Relaxed structures from a DFT study of a free-standing 1.29 nm thick (100) film of NiAl (Pm-3m); 9 atomic layers, both faces Al-terminated, with 6.1 H atoms/nm² adsorbed in an ordered layer on the top face

They can include metastable forms, forms that only their symmetry keeps from distorting, and reference structures, such as a clean host or a free molecule. Many lattices were held, and may come from another functional.

A film (10 Al, 1 H and 8 Ni atoms), relaxed in PBEsol:
19
Lattice="2.8616 2.8616 0 -2.8616 2.8616 0 0 0 26.4" pbc="T T F"
Al 1.421 1.43 7.502
Al 1.424 4.292 7.502
Ni -0.008 2.863 8.836
Ni 2.853 2.861 8.841
Al 1.423 1.433 10.329
Al 1.423 4.294 10.329
Ni -0.007 2.865 11.782
Ni 2.855 2.866 11.781
Al 1.425 1.435 13.191
Al 1.424 4.297 13.191
Ni -0.005 0.006 14.606
Ni -0.004 2.867 14.61
Al -1.434 1.438 16.053
Al 1.427 1.437 16.053
Ni -0.003 0.008 17.495
Ni -0.002 2.871 17.538
Al -1.433 1.44 18.918
Al 1.428 1.44 18.919
H 0.002 0.012 19.149

A film (10 Al, 1 H and 8 Ni atoms), relaxed in PBEsol:
19
Lattice="2.8616 2.8616 0 -2.8616 2.8616 0 0 0 26.4" pbc="T T F"
Al 1.401 1.414 7.456
Al 1.401 4.276 7.462
Ni -0.03 2.845 8.813
Ni 2.832 2.845 8.813
Al 1.401 1.414 10.297
Al 1.401 4.276 10.303
Ni -0.03 2.845 11.74
Ni 2.832 2.845 11.74
Al 1.401 1.414 13.177
Al 1.401 4.276 13.181
Ni -0.03 2.845 14.62
Ni 2.832 2.845 14.62
Al 1.401 4.276 16.022
Al 1.401 1.414 16.069
Ni -0.03 2.845 17.528
Ni 2.832 2.845 17.528
Al 1.401 4.276 18.777
Al 1.401 1.414 19.004
H 1.401 1.414 20.618

A film (10 Al, 1 H and 8 Ni atoms), relaxed in r2SCAN:
19
Lattice="2.8616 2.8616 0 -2.8616 2.8616 0 0 0 26.4" pbc="T T F"
Al 1.401 1.414 7.495
Al 1.401 4.276 7.495
Ni -0.03 2.845 8.809
Ni 2.832 2.845 8.809
Al 1.401 1.414 10.307
Al 1.401 4.276 10.309
Ni -0.03 2.845 11.747
Ni 2.832 2.845 11.747
Al 1.401 1.414 13.181
Al 1.401 4.276 13.178
Ni -0.03 2.845 14.617
Ni 2.832 2.845 14.617
Al 1.401 4.276 16.015
Al 1.401 1.414 16.067
Ni -0.03 2.845 17.52
Ni 2.832 2.845 17.52
Al 1.401 4.276 18.745
Al 1.401 1.414 18.992
H 1.401 1.414 20.594

A film (10 Al, 1 H and 8 Ni atoms), relaxed in PBEsol:
19
Lattice="2.8616 2.8616 0 -2.8616 2.8616 0 0 0 26.4" pbc="T T F"
Al -1.375 1.435 7.469
Al -1.395 4.296 7.469
Ni -2.816 2.853 8.816
Ni 0.046 2.878 8.816
Al -1.382 1.435 10.306
Al -1.387 4.296 10.306
Ni -2.816 2.868 11.751
Ni 0.046 2.863 11.751
Al -1.388 1.435 13.18
Al -1.381 4.296 13.18
Ni -2.816 2.873 14.617
Ni 0.046 2.858 14.617
Al -1.373 1.435 16.044
Al -1.396 4.296 16.044
Ni -2.816 2.833 17.483
Ni 0.046 2.898 17.483
Al -1.319 1.435 18.921
Al 1.411 1.435 18.921
H 0.046 1.435 20.18

A film (10 Al, 1 H and 8 Ni atoms), relaxed in r2SCAN:
19
Lattice="2.8616 2.8616 0 -2.8616 2.8616 0 0 0 26.4" pbc="T T F"
Al -1.383 1.435 7.495
Al -1.387 4.296 7.495
Ni -2.816 2.864 8.809
Ni 0.046 2.867 8.809
Al -1.385 1.435 10.309
Al -1.385 4.296 10.309
Ni -2.816 2.87 11.756
Ni 0.046 2.861 11.756
Al -1.388 1.435 13.181
Al -1.382 4.296 13.181
Ni -2.816 2.87 14.616
Ni 0.046 2.861 14.616
Al -1.369 1.435 16.044
Al -1.401 4.296 16.044
Ni -2.816 2.822 17.485
Ni 0.046 2.909 17.485
Al -1.307 1.435 18.903
Al 1.399 1.435 18.903
H 0.046 1.435 20.158
